Relaxed structures from a DFT study of interstitial Ni at the P core of the 30° Shockley partial in GaP (F-43m)

They can include metastable forms and reference structures, such as a clean host or a free molecule. Learned potentials proposed many of the starting structures, and made any amorphous part.

The defect in the dipole's cell (Ga288NiP288, charge +1, net moment 1 μB), relaxed in r2SCAN:
577
Lattice="20.6184 -18.908 0.9328 19.5518 18.908 -0.8187 0 0 15.4207" pbc="T T T"
P 12.018 9.048 -0.344
Ga 27.619 9.83 -0.274
P 16.531 5.893 -0.174
Ga 25.436 6.676 -0.194
P 18.738 9.032 -0.157
P 25.409 9.031 -0.199
Ga 14.263 9.822 -0.225
Ga 20.965 9.815 -0.15
P 14.286 12.189 -0.203
P 21.07 2.742 -0.062
Ga 16.598 3.536 -0.109
Ga 23.283 3.532 -0.087
P 23.221 5.889 -0.141
Ga 18.763 6.673 -0.143
P 20.967 12.174 -0.118
Ga 16.529 12.968 -0.129
Ga 23.188 12.959 -0.144
P 23.212 15.318 -0.073
P 16.591 15.33 -0.049
Ga 18.834 16.132 -0.022
P 12.468 -0.46 0.145
Ga 14.624 0.383 0.063
Ga 21.183 0.385 0.052
Ga 25.832 -2.75 0.236
Ga 12.494 -2.82 0.284
P 28.167 -6.672 0.389
P 30.423 -3.454 0.392
Ga 10.313 -6.057 0.457
Ga 30.406 -5.847 0.482
P 10.343 -3.744 0.475
P 8.067 -6.738 0.572
Ga 5.865 -2.789 0.688
Ga 32.693 -2.735 0.81
P 5.892 -0.411 0.847
Ga 3.747 0.426 0.934
P 39.638 -0.408 1.056
Ga 37.44 0.399 1.109
P 4.066 2.772 1.146
P 32.908 -0.376 1.192
Ga 6.354 3.516 1.213
P 6.387 5.888 1.31
Ga 33.194 3.625 1.427
P 33.206 5.966 1.471
Ga 8.63 6.667 1.508
P 30.973 2.915 1.623
Ga 28.755 6.733 1.611
P 28.743 9.076 1.633
Ga 10.894 9.852 1.56
P 9.191 -0.62 1.69
P 11.029 2.709 1.666
P 13.168 5.894 1.662
P 26.557 5.907 1.727
Ga 15.405 6.679 1.74
P 15.387 9.041 1.716
Ga 24.297 9.811 1.738
P 17.725 2.746 1.844
P 24.403 2.748 1.845
Ga 13.247 3.534 1.759
Ga 26.602 3.55 1.777
P 19.883 5.888 1.794
Ga 22.105 6.672 1.786
P 22.077 9.029 1.774
Ga 17.623 9.82 1.769
P 17.636 12.182 1.8
P 24.291 12.167 1.766
Ga 19.867 12.968 1.82
P 28.921 -0.394 1.947
Ga 24.536 0.391 1.947
Ga 19.947 3.531 1.853
P 19.916 15.329 1.898
Ga 22.143 16.129 1.882
P 15.656 -0.404 2.039
P 22.328 -0.404 1.98
Ga 11.29 0.37 1.992
Ga 17.865 0.391 1.996
Ga 30.978 0.639 2.033
P 18.014 -16.141 2.112
Ga 20.239 -15.342 2.082
P 20.237 -3.543 2.11
Ga 15.78 -2.761 2.137
Ga 22.459 -2.761 2.113
P 20.298 -12.982 2.159
Ga 15.873 -12.174 2.216
Ga 22.53 -12.197 2.169
P 15.87 -9.821 2.243
P 22.551 -9.834 2.2
Ga 24.787 -9.054 2.244
Ga 18.092 -9.041 2.2
P 18.069 -6.684 2.187
P 24.78 -6.689 2.221
Ga 20.293 -5.902 2.172
P 13.576 -3.566 2.228
P 26.98 -3.534 2.206
Ga 13.614 -5.924 2.266
Ga 27.016 -5.901 2.291
Ga 9.187 -2.903 2.34
Ga 29.218 -2.737 2.26
P 29.276 -9.862 2.393
Ga 11.419 -9.073 2.371
P 11.405 -6.726 2.402
P 31.532 -6.673 2.444
Ga 6.953 -5.964 2.514
Ga 33.785 -5.923 2.648
P 6.969 -3.615 2.566
P 33.838 -3.556 2.725
Ga 7.207 0.383 2.662
Ga 36.104 -2.783 2.819
P 2.72 -0.41 2.864
Ga 0.527 0.404 2.915
P 36.328 -0.419 3.018
Ga 34.153 0.395 3.094
P 7.511 2.704 3.137
P 34.259 2.77 3.316
Ga 32.1 6.728 3.421
Ga 9.788 3.448 3.495
Ga 29.858 3.703 3.549
P 9.774 5.837 3.459
P 29.86 6.021 3.54
P 12.015 9.041 3.514
Ga 12.014 6.662 3.563
Ga 14.258 9.824 3.632
Ga 27.63 9.835 3.578
P 14.37 2.74 3.721
P 27.711 2.771 3.707
P 16.531 5.889 3.684
P 23.227 5.892 3.712
Ga 18.762 6.673 3.715
Ga 25.441 6.686 3.66
P 18.74 9.033 3.699
P 25.415 9.041 3.655
Ga 20.968 9.818 3.706
P 14.277 12.194 3.657
P 20.978 12.18 3.736
Ga 16.521 12.968 3.73
Ga 23.202 12.968 3.71
P 21.074 2.744 3.79
Ga 16.601 3.53 3.758
Ga 23.285 3.535 3.766
P 16.573 15.331 3.815
P 23.252 15.332 3.78
Ga 18.813 16.129 3.838
P 19.008 -0.403 3.914
P 25.609 -0.406 3.914
Ga 14.48 0.388 3.936
Ga 21.212 0.388 3.897
Ga 27.788 0.403 3.856
P 21.334 -16.138 4.004
Ga 23.575 -15.341 4.012
Ga 19.117 -2.76 4.029
P 12.236 -0.417 4.035
Ga 16.922 -15.339 4.057
P 16.965 -12.978 4.128
P 23.64 -12.981 4.1
Ga 19.189 -12.191 4.095
P 19.201 -9.831 4.125
Ga 21.429 -9.048 4.123
P 21.412 -6.688 4.108
Ga 16.955 -5.907 4.117
Ga 23.644 -5.909 4.133
P 16.904 -3.55 4.06
P 23.59 -3.549 4.064
Ga 12.442 -2.772 4.141
Ga 25.818 -2.76 4.099
Ga 25.884 -12.208 4.16
P 25.914 -9.839 4.183
Ga 14.761 -9.05 4.183
P 14.74 -6.697 4.177
P 28.167 -6.671 4.246
P 12.546 -9.842 4.267
Ga 28.155 -9.05 4.294
Ga 10.263 -5.909 4.323
Ga 30.41 -5.858 4.339
P 10.228 -3.523 4.345
P 30.434 -3.466 4.253
P 8.061 -6.721 4.428
Ga 5.931 -2.794 4.539
P 6.165 -0.426 4.647
Ga 32.716 -2.76 4.651
Ga 3.926 0.397 4.754
P 39.568 -0.409 4.927
Ga 30.965 0.637 4.929
P 33.017 -0.411 5.007
Ga 37.373 0.403 4.991
P 4.087 2.76 4.993
Ga 6.346 3.532 5.052
P 6.392 5.898 5.157
Ga 33.199 3.621 5.267
P 33.207 5.963 5.33
Ga 8.641 6.662 5.346
P 30.983 2.899 5.426
Ga 10.893 9.854 5.415
P 10.948 2.672 5.513
P 13.151 5.875 5.52
Ga 28.75 6.74 5.492
P 28.742 9.081 5.495
Ga 13.198 3.506 5.605
Ga 26.591 3.556 5.628
P 19.887 5.888 5.649
P 26.552 5.912 5.584
Ga 15.394 6.667 5.595
Ga 22.108 6.671 5.64
P 15.382 9.032 5.57
P 22.078 9.028 5.629
Ga 17.62 9.815 5.622
Ga 24.297 9.808 5.594
P 24.288 12.163 5.627
P 17.737 2.746 5.7
P 24.393 2.748 5.702
Ga 19.956 3.531 5.71
P 17.637 12.177 5.652
Ga 19.869 12.967 5.67
P 19.921 15.329 5.743
Ga 22.148 16.134 5.723
P 15.677 -0.407 5.834
P 22.304 -0.407 5.848
P 29.021 -0.364 5.761
Ga 17.881 0.391 5.816
Ga 24.501 0.391 5.827
Ga 20.227 -15.34 5.94
P 17.998 -16.139 5.973
P 20.291 -12.98 6.015
Ga 22.523 -12.19 6.026
P 18.067 -6.686 6.047
Ga 20.29 -5.905 6.03
P 13.579 -3.566 6.047
P 20.233 -3.546 5.97
Ga 15.783 -2.764 5.976
Ga 22.454 -2.763 5.972
Ga 11.178 0.361 6.04
Ga 15.873 -12.176 6.072
P 15.87 -9.823 6.103
P 22.549 -9.829 6.054
Ga 24.786 -9.05 6.099
Ga 18.091 -9.043 6.059
P 24.783 -6.684 6.075
Ga 13.618 -5.925 6.104
Ga 27.02 -5.891 6.147
P 26.989 -3.523 6.06
Ga 29.231 -2.713 6.108
P 29.278 -9.865 6.244
Ga 11.42 -9.078 6.196
P 11.41 -6.733 6.197
P 31.529 -6.672 6.304
Ga 6.95 -5.973 6.38
Ga 9.157 -2.89 6.385
Ga 33.778 -5.911 6.51
P 6.949 -3.626 6.457
P 33.819 -3.541 6.602
Ga 36.083 -2.769 6.682
P 2.752 -0.402 6.651
Ga 0.551 0.404 6.72
Ga 7.078 0.408 6.688
P 36.236 -0.4 6.9
Ga 34.03 0.436 7.026
P 7.458 2.738 7.004
P 9.154 -0.596 7.063
P 34.229 2.793 7.185
Ga 9.753 3.466 7.346
P 9.763 5.85 7.313
Ga 32.09 6.732 7.28
Ga 29.874 3.605 7.405
P 29.872 5.957 7.387
Ga 12.007 6.665 7.417
P 12.014 9.043 7.367
Ga 27.62 9.829 7.436
P 16.534 5.896 7.537
Ga 25.436 6.677 7.521
P 25.41 9.031 7.512
Ga 14.258 9.823 7.484
P 14.282 12.191 7.507
P 14.377 2.741 7.562
P 27.699 2.777 7.552
Ga 16.602 3.54 7.605
Ga 23.284 3.532 7.628
P 23.222 5.889 7.57
Ga 18.765 6.675 7.569
P 18.739 9.033 7.554
Ga 20.966 9.815 7.561
P 20.967 12.175 7.592
Ga 16.526 12.969 7.579
Ga 23.188 12.958 7.566
P 23.21 15.318 7.637
P 25.654 -0.397 7.744
Ga 27.853 0.429 7.664
P 21.073 2.741 7.651
P 16.585 15.332 7.658
Ga 18.828 16.132 7.686
P 21.337 -16.139 7.849
P 12.473 -0.441 7.848
P 18.974 -0.402 7.775
Ga 14.63 0.396 7.764
Ga 21.185 0.384 7.761
Ga 16.904 -15.339 7.918
Ga 23.577 -15.343 7.857
P 23.64 -12.982 7.946
P 16.89 -3.546 7.915
P 23.595 -3.546 7.917
Ga 19.105 -2.759 7.885
P 16.96 -12.979 7.986
Ga 19.185 -12.192 7.952
Ga 25.884 -12.209 8.01
P 19.202 -9.832 7.981
P 25.913 -9.839 8.037
Ga 14.75 -9.048 8.039
Ga 21.429 -9.048 7.98
P 14.726 -6.692 8.032
P 21.415 -6.688 7.963
Ga 16.945 -5.905 7.973
Ga 23.646 -5.906 7.987
Ga 12.495 -2.808 7.99
Ga 25.822 -2.751 7.951
P 12.527 -9.823 8.124
Ga 28.154 -9.048 8.143
P 28.164 -6.67 8.1
P 30.424 -3.457 8.11
Ga 10.316 -6.058 8.165
Ga 30.405 -5.846 8.195
P 10.347 -3.744 8.175
P 8.071 -6.74 8.281
Ga 5.862 -2.791 8.399
Ga 32.692 -2.705 8.53
P 5.903 -0.413 8.537
Ga 3.754 0.424 8.636
P 39.62 -0.406 8.757
Ga 37.418 0.4 8.812
P 32.856 -0.355 8.92
P 4.052 2.773 8.856
Ga 6.321 3.544 8.918
P 6.379 5.908 9.02
Ga 33.162 3.613 9.149
P 33.201 5.958 9.186
Ga 8.628 6.678 9.195
P 9.213 -0.6 9.329
P 10.981 2.706 9.333
P 30.953 2.887 9.323
Ga 28.756 6.734 9.327
P 28.744 9.077 9.344
Ga 10.892 9.857 9.269
Ga 13.212 3.531 9.445
P 13.161 5.892 9.369
P 26.558 5.905 9.439
Ga 15.4 6.677 9.449
P 15.384 9.04 9.425
Ga 24.299 9.812 9.449
Ga 26.608 3.546 9.501
P 19.885 5.888 9.506
Ga 22.107 6.672 9.498
P 22.079 9.03 9.485
Ga 17.62 9.82 9.478
P 17.634 12.182 9.509
P 24.294 12.168 9.476
Ga 19.865 12.968 9.528
P 28.886 -0.394 9.614
P 17.728 2.746 9.555
P 24.405 2.747 9.558
Ga 19.95 3.531 9.566
P 19.912 15.33 9.606
Ga 22.139 16.128 9.59
P 15.668 -0.404 9.736
P 22.323 -0.406 9.692
Ga 11.302 0.384 9.694
Ga 17.875 0.391 9.703
Ga 24.53 0.389 9.664
P 18.004 -16.142 9.821
Ga 20.229 -15.343 9.789
P 20.235 -3.545 9.821
Ga 15.784 -2.762 9.844
Ga 22.457 -2.763 9.825
P 20.293 -12.983 9.869
Ga 15.866 -12.178 9.929
Ga 22.525 -12.197 9.879
P 22.548 -9.835 9.91
Ga 18.09 -9.043 9.912
P 18.068 -6.686 9.898
P 24.776 -6.69 9.931
Ga 20.291 -5.904 9.883
P 13.579 -3.566 9.93
P 26.971 -3.538 9.916
Ga 30.938 0.629 9.948
P 15.869 -9.824 9.954
Ga 24.783 -9.053 9.953
Ga 13.615 -5.924 9.973
Ga 27.011 -5.901 10.002
Ga 9.19 -2.887 10.024
Ga 29.2 -2.717 9.96
P 29.274 -9.854 10.096
Ga 11.419 -9.071 10.084
P 11.405 -6.722 10.114
P 31.532 -6.669 10.156
Ga 6.958 -5.964 10.222
P 6.976 -3.615 10.27
Ga 7.212 0.393 10.342
Ga 33.784 -5.914 10.358
P 33.837 -3.55 10.437
Ga 36.103 -2.778 10.529
P 2.716 -0.41 10.561
Ga 0.52 0.404 10.615
P 36.332 -0.418 10.727
Ga 34.144 0.369 10.816
P 7.491 2.716 10.827
P 34.248 2.757 11.028
P 9.763 5.864 11.148
Ga 32.097 6.729 11.133
Ga 9.761 3.486 11.165
P 12.015 9.043 11.223
Ga 29.883 3.701 11.263
P 29.86 6.021 11.252
Ga 12.01 6.664 11.27
Ga 14.257 9.825 11.341
Ga 27.632 9.836 11.29
P 14.354 2.738 11.413
P 27.729 2.758 11.416
P 16.527 5.889 11.392
P 23.23 5.891 11.424
Ga 18.76 6.672 11.425
Ga 25.445 6.685 11.372
P 18.738 9.032 11.408
P 25.417 9.041 11.367
Ga 20.967 9.817 11.415
P 14.278 12.194 11.364
P 20.975 12.179 11.445
Ga 16.52 12.969 11.44
Ga 23.2 12.965 11.42
P 21.078 2.744 11.503
Ga 16.59 3.529 11.462
Ga 23.289 3.533 11.48
P 16.574 15.331 11.525
P 23.248 15.328 11.488
Ga 18.814 16.129 11.548
P 19.01 -0.402 11.628
P 25.609 -0.406 11.627
Ga 14.504 0.389 11.63
Ga 21.216 0.388 11.613
Ga 27.8 0.378 11.557
P 21.324 -16.138 11.71
Ga 23.562 -15.34 11.721
Ga 19.118 -2.759 11.74
P 12.272 -0.424 11.71
Ga 16.905 -15.343 11.768
P 16.963 -12.981 11.839
P 23.636 -12.98 11.809
Ga 19.186 -12.193 11.806
P 19.2 -9.832 11.836
Ga 21.428 -9.049 11.835
P 21.411 -6.689 11.819
Ga 16.956 -5.906 11.827
Ga 23.642 -5.91 11.845
P 23.588 -3.551 11.775
P 16.905 -3.549 11.77
Ga 12.451 -2.779 11.845
Ga 25.815 -2.758 11.81
Ga 25.878 -12.196 11.87
P 25.912 -9.83 11.893
Ga 14.761 -9.049 11.893
P 14.74 -6.696 11.886
P 12.547 -9.839 11.978
Ga 28.156 -9.046 12.001
P 28.17 -6.667 11.954
Ga 10.261 -5.896 12.03
Ga 30.41 -5.839 12.045
P 10.227 -3.501 12.043
P 30.439 -3.447 11.954
P 8.062 -6.718 12.139
Ga 5.927 -2.806 12.24
P 6.156 -0.443 12.323
Ga 32.729 -2.738 12.369
Ga 31.009 0.626 12.437
Ga 3.921 0.395 12.45
P 39.577 -0.409 12.635
Ga 37.383 0.401 12.697
P 4.077 2.758 12.695
Ga 6.332 3.531 12.743
P 33.059 -0.413 12.763
P 6.384 5.899 12.861
Ga 33.189 3.619 12.976
P 33.211 5.962 13.039
Ga 8.629 6.665 13.041
P 30.995 2.87 13.137
Ga 10.893 9.858 13.123
P 10.909 2.721 13.168
P 13.144 5.863 13.227
Ga 28.754 6.739 13.202
P 28.743 9.081 13.208
Ga 13.199 3.486 13.315
Ga 26.606 3.548 13.329
P 26.556 5.907 13.295
Ga 15.388 6.663 13.303
Ga 22.107 6.671 13.349
P 15.38 9.029 13.278
P 22.077 9.028 13.339
Ga 17.618 9.813 13.332
Ga 24.296 9.809 13.304
P 24.287 12.163 13.337
P 17.73 2.746 13.405
P 24.403 2.747 13.415
Ga 19.951 3.531 13.417
P 19.885 5.888 13.358
P 17.637 12.176 13.362
Ga 19.868 12.967 13.38
Ga 22.15 16.134 13.434
P 15.675 -0.406 13.546
P 29.074 -0.341 13.458
Ga 17.879 0.39 13.529
Ga 24.518 0.39 13.544
P 19.922 15.329 13.453
P 22.314 -0.405 13.567
P 17.998 -16.14 13.681
Ga 20.226 -15.34 13.651
P 20.292 -12.98 13.726
Ga 22.524 -12.19 13.737
Ga 20.291 -5.903 13.742
P 20.234 -3.544 13.682
Ga 15.783 -2.764 13.685
Ga 22.456 -2.762 13.685
Ga 11.267 0.323 13.701
Ga 15.873 -12.174 13.781
P 15.871 -9.821 13.813
P 22.55 -9.829 13.766
Ga 18.092 -9.041 13.769
Ga 24.787 -9.048 13.812
P 18.068 -6.684 13.759
P 24.785 -6.683 13.787
Ga 13.618 -5.926 13.814
P 13.579 -3.569 13.757
P 26.995 -3.521 13.766
Ga 29.23 -2.683 13.801
Ga 11.418 -9.072 13.905
P 11.406 -6.725 13.905
Ga 27.023 -5.889 13.855
P 29.278 -9.863 13.954
P 31.529 -6.668 14.01
Ga 6.948 -5.97 14.09
Ga 9.165 -2.889 14.097
Ga 33.782 -5.916 14.221
P 6.951 -3.623 14.163
Ni 9.26 1.43 14.175
P 33.829 -3.55 14.31
Ga 36.091 -2.769 14.395
P 2.76 -0.402 14.361
Ga 0.558 0.403 14.43
Ga 7.012 0.359 14.381
P 36.277 -0.404 14.623
Ga 34.082 0.433 14.713
P 7.449 2.732 14.674
P 9.115 -0.632 14.872
P 34.243 2.792 14.889
P 9.764 5.885 15.027
Ga 32.093 6.736 14.982
Ga 9.858 3.548 15.127
Ga 29.891 3.6 15.083
P 29.879 5.954 15.101
Ga 12.021 6.672 15.127
P 14.372 2.731 15.277
P 27.715 2.778 15.266
Ga 27.9 0.431 15.352
P 18.971 -0.4 15.489
P 25.689 -0.394 15.464
P 21.341 -16.139 15.56
Ga 16.913 -15.338 15.629
Ga 23.583 -15.345 15.568
P 16.887 -3.543 15.627
P 23.602 -3.542 15.628
Ga 19.104 -2.757 15.596
P 16.965 -12.977 15.696
P 23.643 -12.984 15.657
Ga 19.189 -12.191 15.663
Ga 25.889 -12.214 15.723
P 19.204 -9.83 15.692
P 25.916 -9.843 15.749
Ga 14.751 -9.045 15.749
Ga 21.432 -9.046 15.691
P 14.725 -6.689 15.744
P 21.419 -6.685 15.674
Ga 16.944 -5.902 15.684
Ga 23.65 -5.904 15.698
P 12.528 -9.819 15.832
Ga 28.156 -9.053 15.857
